Relaxed crystal structures

Li2Sn3Br8 (C2/m), relaxed in HSEsol:
{"group": "C2/m", "cell": {"a": 13.893, "b": 8.567, "c": 7.361, "beta": 110.59}, "sites": [["Li", "4i", 0.3349, 0, 0.8902], ["Sn", "2a", 0, 0, 0], ["Sn", "4h", 0, 0.2608, 0.5], ["Br", "4i", 0.1344, 0, 0.7618], ["Br", "4i", 0.3726, 0, 0.2613], ["Br", "8j", 0.1243, 0.2517, 0.2489]]}

Li8HgSn11Br32 (C2/m), relaxed in HSEsol:
{"group": "C2/m", "cell": {"a": 14.746, "b": 16.952, "c": 13.216, "beta": 100.76}, "sites": [["Hg", "2a", 0, 0, 0], ["Sn", "2b", 0, 0.5, 0], ["Sn", "4f", 0.25, 0.25, 0.5], ["Sn", "8j", 0.2489, 0.1286, 0.0006], ["Sn", "4h", 0, 0.3795, 0.5], ["Sn", "4h", 0, 0.1204, 0.5], ["Li", "4i", 0.2777, 0, 0.6637], ["Li", "4i", 0.7787, 0, 0.6686], ["Li", "8j", 0.0283, 0.2451, 0.162], ["Br", "4i", 0.3162, 0, 0.8637], ["Br", "4i", 0.8161, 0, 0.8686], ["Br", "8j", 0.0647, 0.2493, 0.3632], ["Br", "4i", 0.9433, 0, 0.6271], ["Br", "4i", 0.445, 0, 0.6279], ["Br", "8j", 0.6946, 0.252, 0.1281], ["Br", "8j", 0.0574, 0.1159, 0.8802], ["Br", "8j", 0.5636, 0.1286, 0.8773], ["Br", "8j", 0.813, 0.3762, 0.3754], ["Br", "8j", 0.3134, 0.3751, 0.3736]]}

Li6TlSn8Br24 (C2), relaxed in HSEsol:
{"group": "C2", "cell": {"a": 13.677, "b": 25.756, "c": 15.084, "beta": 111.85}, "sites": [["Tl", "2a", 0, -0.0001, 0], ["Tl", "2b", 0, 0.3393, 0.5], ["Sn", "2a", 0, 0.3248, 0], ["Sn", "2a", 0, 0.6811, 0], ["Sn", "2b", 0, 0.0026, 0.5], ["Sn", "2b", 0, 0.6567, 0.5], ["Sn", "4c", 0.0183, 0.089, 0.2591], ["Sn", "4c", -0.011, 0.2473, 0.2541], ["Sn", "4c", -0.0108, 0.4193, 0.2376], ["Sn", "4c", -0.0086, 0.5778, 0.2332], ["Sn", "4c", 0.0109, 0.7536, 0.265], ["Sn", "4c", 0.0314, 0.9132, 0.271], ["Li", "4c", 0.3509, -0.0003, 0.4651], ["Li", "4c", 0.3296, 0.3348, 0.4089], ["Li", "4c", 0.3318, 0.6657, 0.4292], ["Li", "4c", 0.3317, -0.0013, 0.9206], ["Li", "4c", 0.3433, 0.3383, 0.9719], ["Li", "4c", 0.3367, 0.6657, 0.9582], ["Br", "4c", 0.1462, 0.0029, 0.4012], ["Br", "4c", 0.1294, 0.3362, 0.3568], ["Br", "4c", 0.1301, 0.6556, 0.3784], ["Br", "4c", 0.1073, -0.0001, 0.8673], ["Br", "4c", 0.142, 0.3297, 0.8911], ["Br", "4c", 0.13, 0.6784, 0.879], ["Br", "4c", 0.3759, 0.0002, 0.0996], ["Br", "4c", 0.3879, 0.3372, 0.1519], ["Br", "4c", 0.3712, 0.6589, 0.1365], ["Br", "4c", 0.377, -0.0002, 0.646], ["Br", "4c", 0.3744, 0.3335, 0.5939], ["Br", "4c", 0.377, 0.6729, 0.6125], ["Br", "4c", 0.129, 0.0756, 0.1065], ["Br", "4c", 0.1314, 0.9256, 0.1032], ["Br", "4c", 0.1181, 0.243, 0.1193], ["Br", "4c", 0.1275, 0.413, 0.1323], ["Br", "4c", 0.1273, 0.5847, 0.1391], ["Br", "4c", 0.1239, 0.7583, 0.1104], ["Br", "4c", 0.1163, 0.0826, 0.6377], ["Br", "4c", 0.1161, 0.9219, 0.6437], ["Br", "4c", 0.144, 0.2474, 0.6453], ["Br", "4c", 0.134, 0.4278, 0.6363], ["Br", "4c", 0.1283, 0.5823, 0.615], ["Br", "4c", 0.1289, 0.7482, 0.6457]]}

Li8Sn11RuBr32 (P1), relaxed in HSEsol:
{"group": "P1", "cell": {"a": 12.037, "b": 11.143, "c": 11.914, "alpha": 97.86, "beta": 99.97, "gamma": 99.68}, "sites": [["Ru", "1a", 0.7657, 0.4722, 0.7847], ["Li", "1a", 0.93, 0.3353, 0.0744], ["Li", "1a", 0.3815, 0.7211, -0.0437], ["Li", "1a", 0.1521, 0.7799, 1.0521], ["Li", "1a", 0.6727, 0.188, 0.9568], ["Li", "1a", 0.082, 0.1891, 0.4369], ["Li", "1a", 0.6335, 0.775, 0.5576], ["Li", "1a", 0.8787, 0.7638, 0.4327], ["Li", "1a", 0.4168, 0.3091, 0.5785], ["Sn", "1a", 0.725, 0.4003, 0.4279], ["Sn", "1a", 0.2816, 0.8774, 0.3789], ["Sn", "1a", 0.2235, 0.6261, 0.6385], ["Sn", "1a", 0.7874, 0.1069, 0.6239], ["Sn", "1a", 0.1952, 0.0089, 0.7258], ["Sn", "1a", 0.3005, 0.4928, 0.2893], ["Sn", "1a", 0.7019, 1.013, 0.2153], ["Sn", "1a", 0.7208, 0.6024, 0.117], ["Sn", "1a", 0.2949, 0.1123, 0.1182], ["Sn", "1a", 0.2201, 0.3887, 0.8912], ["Sn", "1a", 0.7869, 0.8479, 0.873], ["Br", "1a", 0.8608, 0.1838, 0.3962], ["Br", "1a", 0.3948, 0.6802, 0.5064], ["Br", "1a", 0.1085, 0.8119, 0.5013], ["Br", "1a", 0.6405, 0.311, 0.6263], ["Br", "1a", 0.6363, 0.401, 0.9137], ["Br", "1a", 0.104, 0.9661, 0.97], ["Br", "1a", 0.4042, 0.5265, 0.0509], ["Br", "1a", 0.8429, 0.1038, 0.0721], ["Br", "1a", 0.6715, 0.6306, 0.3905], ["Br", "1a", 0.152, 0.0418, 0.2909], ["Br", "1a", 0.361, 0.4662, 0.7283], ["Br", "1a", 0.8641, 0.8776, 0.6321], ["Br", "1a", 0.8842, 0.3214, 0.8528], ["Br", "1a", 0.3625, 0.8312, 0.7804], ["Br", "1a", 0.1427, 0.6747, 0.2228], ["Br", "1a", 0.5837, 0.1928, 0.1443], ["Br", "1a", 0.0818, 0.1928, 0.6502], ["Br", "1a", 0.6523, 0.6374, 0.7285], ["Br", "1a", 0.87, 0.826, 0.2394], ["Br", "1a", 0.4311, 0.3219, 0.3716], ["Br", "1a", 0.8633, 0.4662, 0.2334], ["Br", "1a", 0.3698, 0.8856, 0.1329], ["Br", "1a", 0.1552, 0.6227, 0.8803], ["Br", "1a", 0.6471, 0.0074, 0.774], ["Br", "1a", 0.1416, 0.3128, 0.1074], ["Br", "1a", 0.6145, 0.8078, -0.0017], ["Br", "1a", 0.8749, 0.6278, 0.9595], ["Br", "1a", 0.3525, 0.1829, 0.8996], ["Br", "1a", 0.885, 0.5174, 0.6284], ["Br", "1a", 0.3519, 0.085, 0.5951], ["Br", "1a", 0.146, 0.4123, 0.4186], ["Br", "1a", 0.6059, 0.9661, 0.4569]]}

Li2Sn3Br8 (P-1), relaxed in HSEsol:
{"group": "P-1", "cell": {"a": 7.788, "b": 9.197, "c": 11.275, "alpha": 89.09, "beta": 103.61, "gamma": 88.81}, "sites": [["Li", "2i", 0.0706, 0.3289, -0.0236], ["Li", "2i", 0.2567, 0.0951, 0.4414], ["Sn", "2i", 0.1484, 0.5795, 0.3561], ["Sn", "2i", 0.3387, 0.7337, 0.7366], ["Sn", "2i", 0.4037, 0.8409, 0.1242], ["Br", "2i", -0.0004, 0.2906, 0.4345], ["Br", "2i", 0.1209, 0.8337, 0.9254], ["Br", "2i", 0.1787, 0.8862, 0.2846], ["Br", "2i", 0.1856, 0.3892, 0.7841], ["Br", "2i", 0.299, 0.0166, 0.6639], ["Br", "2i", 0.2356, 0.5166, 0.1315], ["Br", "2i", 0.3642, 0.138, 0.0719], ["Br", "2i", 0.5305, 0.6985, 0.5577]]}

Li6TlSn8Br24 (P-1), relaxed in HSEsol:
{"group": "P-1", "cell": {"a": 12.643, "b": 12.015, "c": 17.185, "alpha": 81.18, "beta": 108.42, "gamma": 104.71}, "sites": [["Tl", "1a", 0, 0, 0], ["Tl", "1f", 0.5, 0, 0.5], ["Sn", "2i", -0.0207, 0.3384, 0.3234], ["Sn", "2i", 0.5344, 0.3566, 0.8363], ["Sn", "2i", -0.0785, 0.3234, 0.047], ["Sn", "2i", 0.0434, 0.6869, 0.4309], ["Sn", "2i", -0.0308, -0.0077, 0.7354], ["Sn", "2i", 0.5453, 0.3472, 0.5806], ["Sn", "2i", 0.4515, 0.6782, 0.8948], ["Sn", "2i", 0.4953, -0.0239, 0.2549], ["Li", "2i", 0.3352, 0.2661, 0.2991], ["Li", "2i", 0.3408, 0.6061, 0.6393], ["Li", "2i", 0.3598, 0.9829, 0.9388], ["Li", "2i", 0.9158, 0.3975, 0.8201], ["Li", "2i", 0.8298, 0.6647, 0.1405], ["Li", "2i", 0.8906, 0.926, 0.4418], ["Br", "2i", 0.1175, 0.2596, 0.2482], ["Br", "2i", 0.1208, 0.5298, 0.595], ["Br", "2i", 0.1346, 0.976, 0.8979], ["Br", "2i", 0.6655, 0.2265, 0.7644], ["Br", "2i", 0.6162, 0.605, 0.082], ["Br", "2i", 0.6136, 0.8678, 0.4076], ["Br", "2i", 0.4475, 0.0855, 0.0743], ["Br", "2i", 0.3893, 0.3792, 0.4309], ["Br", "2i", 0.341, 0.7459, 0.7363], ["Br", "2i", 0.892, 0.0496, 0.5512], ["Br", "2i", 0.8559, 0.4832, 0.9208], ["Br", "2i", 0.9035, 0.7583, 0.2777], ["Br", "2i", 0.004, 0.2416, 0.921], ["Br", "2i", 0.1416, 0.5429, 0.3314], ["Br", "2i", 0.1372, 0.9417, 0.6901], ["Br", "2i", 0.6582, 0.2629, 0.4916], ["Br", "2i", 0.6144, 0.6421, 0.8347], ["Br", "2i", 0.6131, 0.8568, 0.1782], ["Br", "2i", 0.1724, 1.0682, 0.1149], ["Br", "2i", 0.113, 0.2831, 0.4925], ["Br", "2i", 0.1226, 0.539, 0.8431], ["Br", "2i", 0.6581, 0.9413, 0.6818], ["Br", "2i", 0.6863, 0.2293, 0.0011], ["Br", "2i", 0.5995, 0.5857, 0.3193]]}

Li6Sn8SbBr24 (C2/c), relaxed in HSEsol:
{"group": "C2/c", "cell": {"a": 13.639, "b": 25.569, "c": 15.555, "beta": 114.26}, "sites": [["Li", "8f", 0.1464, 0.17, 0.2679], ["Li", "8f", 0.1641, 0.4941, 0.3042], ["Li", "8f", 0.1702, 0.162, 0.846], ["Sn", "4e", 0, 0.0159, 0.25], ["Sn", "4e", 0, 0.6525, 0.25], ["Sn", "8f", 0.0182, 0.087, 0.5205], ["Sn", "8f", 0.0184, 0.4199, 0.4994], ["Sn", "8f", 0.0227, 0.2466, 0.5331], ["Sb", "4e", 0, 0.3247, 0.25], ["Br", "8f", 0.1091, 0.4274, 0.8773], ["Br", "8f", 0.1173, 0.1684, 0.0934], ["Br", "8f", 0.1177, 0.2513, 0.8848], ["Br", "8f", 0.1184, 0.3333, 0.0837], ["Br", "8f", 0.1251, 0.0764, 0.9021], ["Br", "8f", 0.1256, 0.2498, 0.3618], ["Br", "8f", 0.1267, 0.0931, 0.3621], ["Br", "8f", 0.1284, 0.1634, 0.6679], ["Br", "8f", 0.1288, 0.0148, 0.1326], ["Br", "8f", 0.1314, 0.4095, 0.3757], ["Br", "8f", 0.133, 0.484, 0.1296], ["Br", "8f", 0.1484, 0.3349, 0.6588]]}

Li8Sn11SBr32 (C2/m), relaxed in HSEsol:
{"group": "C2/m", "cell": {"a": 14.951, "b": 16.796, "c": 13.17, "beta": 99.98}, "sites": [["S", "2a", 0, 0, 0], ["Sn", "2b", 0, 0.5, 0], ["Sn", "4f", 0.25, 0.25, 0.5], ["Sn", "8j", 0.2528, 0.1272, 0.0036], ["Sn", "4h", 0, 0.3787, 0.5], ["Sn", "4h", 0, 0.1205, 0.5], ["Li", "4i", 0.2773, 0, 0.6632], ["Li", "4i", 0.7739, 0, 0.6641], ["Li", "8j", 0.0322, 0.2367, 0.1598], ["Br", "4i", 0.3242, 0, 0.8614], ["Br", "4i", 0.7723, 0, 0.8591], ["Br", "8j", 0.0672, 0.2475, 0.3622], ["Br", "4i", 0.9387, 0, 0.6272], ["Br", "4i", 0.4446, 0, 0.6282], ["Br", "8j", 0.6952, 0.2598, 0.1335], ["Br", "8j", 0.0527, 0.1036, 0.8902], ["Br", "8j", 0.5649, 0.1366, 0.8842], ["Br", "8j", 0.8169, 0.3761, 0.3787], ["Br", "8j", 0.3167, 0.3754, 0.3732]]}

Li8Sn11OsBr32 (C2/m), relaxed in HSEsol:
{"group": "C2/m", "cell": {"a": 14.736, "b": 16.769, "c": 13.197, "beta": 101.9}, "sites": [["Os", "2a", 0, 0, 0], ["Sn", "2b", 0, 0.5, 0], ["Sn", "4f", 0.25, 0.25, 0.5], ["Sn", "8j", 0.2464, 0.127, -0.0013], ["Sn", "4h", 0, 0.3786, 0.5], ["Sn", "4h", 0, 0.1223, 0.5], ["Li", "4i", 0.2808, 0, 0.66], ["Li", "4i", 0.7893, 0, 0.674], ["Li", "8j", 0.0312, 0.2418, 0.1559], ["Br", "4i", 0.3152, 0, 0.8599], ["Br", "4i", 0.842, 0, 0.8808], ["Br", "8j", 0.0644, 0.2488, 0.3589], ["Br", "4i", 0.9486, 0, 0.6278], ["Br", "4i", 0.4487, 0, 0.6281], ["Br", "8j", 0.6991, 0.2516, 0.1282], ["Br", "8j", 0.0518, 0.1078, 0.8907], ["Br", "8j", 0.5616, 0.1301, 0.8774], ["Br", "8j", 0.8102, 0.3789, 0.3751], ["Br", "8j", 0.3122, 0.3747, 0.372]]}

Li6InSn8Br24 (C2), relaxed in HSEsol:
{"group": "C2", "cell": {"a": 13.672, "b": 25.757, "c": 15.141, "beta": 112.11}, "sites": [["In", "2a", 0, 0.0005, 0], ["In", "2b", 0, 0.3394, 0.5], ["Sn", "2a", 0, 0.3201, 0], ["Sn", "2a", 0, 0.6833, 0], ["Sn", "2b", 0, 0.0006, 0.5], ["Sn", "2b", 0, 0.6566, 0.5], ["Sn", "4c", 0.0365, 0.0882, 0.2647], ["Sn", "4c", -0.0083, 0.2455, 0.26], ["Sn", "4c", -0.0111, 0.4177, 0.2345], ["Sn", "4c", -0.0155, 0.581, 0.2298], ["Sn", "4c", 0.0096, 0.7554, 0.2656], ["Sn", "4c", 0.0454, 0.9135, 0.271], ["Li", "4c", 0.3573, -0.0017, 0.474], ["Li", "4c", 0.3301, 0.3379, 0.4068], ["Li", "4c", 0.3297, 0.6611, 0.4179], ["Li", "4c", 0.4008, 0.002, 0.9097], ["Li", "4c", 0.3414, 0.3392, 0.9709], ["Li", "4c", 0.3384, 0.6645, 0.9625], ["Br", "4c", 0.152, 0.0017, 0.4075], ["Br", "4c", 0.1282, 0.3445, 0.3592], ["Br", "4c", 0.1245, 0.6532, 0.3751], ["Br", "4c", 0.0848, 0.0004, 0.8632], ["Br", "4c", 0.1389, 0.3233, 0.8887], ["Br", "4c", 0.1322, 0.6801, 0.8818], ["Br", "4c", 0.403, 0.0034, 0.0777], ["Br", "4c", 0.3933, 0.3396, 0.1522], ["Br", "4c", 0.3836, 0.6589, 0.1431], ["Br", "4c", 0.3821, 0.0003, 0.6537], ["Br", "4c", 0.3708, 0.3319, 0.5913], ["Br", "4c", 0.3754, 0.6719, 0.5997], ["Br", "4c", 0.1351, 0.0741, 0.099], ["Br", "4c", 0.1363, 0.9279, 0.0969], ["Br", "4c", 0.119, 0.2415, 0.118], ["Br", "4c", 0.1309, 0.4098, 0.1421], ["Br", "4c", 0.1318, 0.5939, 0.1525], ["Br", "4c", 0.1219, 0.7605, 0.1114], ["Br", "4c", 0.1089, 0.0795, 0.6451], ["Br", "4c", 0.107, 0.9222, 0.6478], ["Br", "4c", 0.1506, 0.2446, 0.6539], ["Br", "4c", 0.1291, 0.4257, 0.6257], ["Br", "4c", 0.1294, 0.5818, 0.6106], ["Br", "4c", 0.1315, 0.7504, 0.6469]]}

Li6TlSn8Br24 (C2), relaxed in HSEsol:
{"group": "C2", "cell": {"a": 13.262, "b": 26.133, "c": 15.596, "beta": 115.41}, "sites": [["Tl", "2a", 0, -0.0044, 0], ["Tl", "2b", 0, 0.3348, 0.5], ["Sn", "2a", 0, 0.3217, 0], ["Sn", "2a", 0, 0.6785, 0], ["Sn", "2b", 0, 0.0033, 0.5], ["Sn", "2b", 0, 0.6546, 0.5], ["Sn", "4c", 0.0358, 0.0886, 0.2443], ["Sn", "4c", -0.0273, 0.2437, 0.2538], ["Sn", "4c", -0.0488, 0.4185, 0.2071], ["Sn", "4c", -0.0346, 0.5783, 0.2213], ["Sn", "4c", 0.0239, 0.758, 0.2736], ["Sn", "4c", 0.1012, 0.9154, 0.2818], ["Li", "4c", 0.3629, 0.0039, 0.4905], ["Li", "4c", 0.3176, 0.3406, 0.4099], ["Li", "4c", 0.3326, 0.6579, 0.4506], ["Li", "4c", 0.3159, 0.0002, 0.8945], ["Li", "4c", 0.3624, 0.3273, 0.9887], ["Li", "4c", 0.3378, 0.6727, 0.9501], ["Br", "4c", 0.1468, 0.0077, 0.431], ["Br", "4c", 0.102, 0.3358, 0.3418], ["Br", "4c", 0.1187, 0.6455, 0.3767], ["Br", "4c", 0.0948, 0.0012, 0.8392], ["Br", "4c", 0.1539, 0.3265, 0.9151], ["Br", "4c", 0.1269, 0.6873, 0.8821], ["Br", "4c", 0.3531, -0.0005, 0.0733], ["Br", "4c", 0.4108, 0.3417, 0.1659], ["Br", "4c", 0.3685, 0.6503, 0.1243], ["Br", "4c", 0.4072, -0.0024, 0.6639], ["Br", "4c", 0.341, 0.3339, 0.5849], ["Br", "4c", 0.3602, 0.6828, 0.6199], ["Br", "4c", 0.1449, 0.091, 0.1287], ["Br", "4c", 0.1478, 0.9011, 0.1262], ["Br", "4c", 0.1103, 0.2446, 0.1298], ["Br", "4c", 0.1149, 0.4157, 0.1449], ["Br", "4c", 0.1202, 0.5838, 0.1521], ["Br", "4c", 0.1302, 0.7537, 0.1138], ["Br", "4c", 0.1105, 0.0752, 0.6205], ["Br", "4c", 0.1091, 0.9336, 0.6232], ["Br", "4c", 0.1386, 0.2363, 0.6284], ["Br", "4c", 0.1595, 0.4329, 0.6243], ["Br", "4c", 0.1361, 0.5793, 0.6098], ["Br", "4c", 0.1154, 0.7589, 0.6404]]}

Li6TlSn8Br24 (C2), relaxed in HSEsol:
{"group": "C2", "cell": {"a": 13.485, "b": 25.709, "c": 15.57, "beta": 113.71}, "sites": [["Sn", "2a", 0, -0.002, 0], ["Sn", "2b", 0, 0.3491, 0.5], ["Sn", "2a", 0, 0.3217, 0], ["Sn", "2a", 0, 0.6877, 0], ["Sn", "2b", 0, 0.005, 0.5], ["Sn", "2b", 0, 0.6574, 0.5], ["Sn", "4c", 0.0467, 0.0875, 0.2477], ["Sn", "4c", 0.0068, 0.2468, 0.2707], ["Sn", "4c", -0.0356, 0.4214, 0.2141], ["Sn", "4c", -0.0271, 0.5875, 0.2221], ["Sn", "4c", 0.0003, 0.7641, 0.2679], ["Tl", "4c", 0.0874, 0.9188, 0.2678], ["Li", "4c", 0.3663, 0.0047, 0.4974], ["Li", "4c", 0.329, 0.3446, 0.4217], ["Li", "4c", 0.3287, 0.6639, 0.4285], ["Li", "4c", 0.3974, 0.0043, 0.9024], ["Li", "4c", 0.3436, 0.3339, 0.9839], ["Li", "4c", 0.3405, 0.6715, 0.9663], ["Br", "4c", 0.1511, 0.009, 0.4355], ["Br", "4c", 0.11, 0.3524, 0.3674], ["Br", "4c", 0.1165, 0.6513, 0.3732], ["Br", "4c", 0.091, 0.0098, 0.8545], ["Br", "4c", 0.1363, 0.3217, 0.8927], ["Br", "4c", 0.137, 0.6845, 0.8926], ["Br", "4c", 0.3978, 0.0043, 0.0674], ["Br", "4c", 0.3859, 0.3446, 0.1574], ["Br", "4c", 0.3906, 0.6599, 0.1479], ["Br", "4c", 0.4009, 0.0025, 0.6676], ["Br", "4c", 0.3585, 0.327, 0.5881], ["Br", "4c", 0.358, 0.6776, 0.5978], ["Br", "4c", 0.1471, 0.0896, 0.1211], ["Br", "4c", 0.1558, 0.9222, 0.09], ["Br", "4c", 0.12, 0.2458, 0.1182], ["Br", "4c", 0.1278, 0.4114, 0.1581], ["Br", "4c", 0.131, 0.5967, 0.1591], ["Br", "4c", 0.1196, 0.7644, 0.1152], ["Br", "4c", 0.1018, 0.0771, 0.6236], ["Br", "4c", 0.1026, 0.9351, 0.6232], ["Br", "4c", 0.1309, 0.2474, 0.6399], ["Br", "4c", 0.1319, 0.4273, 0.6048], ["Br", "4c", 0.1308, 0.5799, 0.6071], ["Br", "4c", 0.1355, 0.7592, 0.642]]}
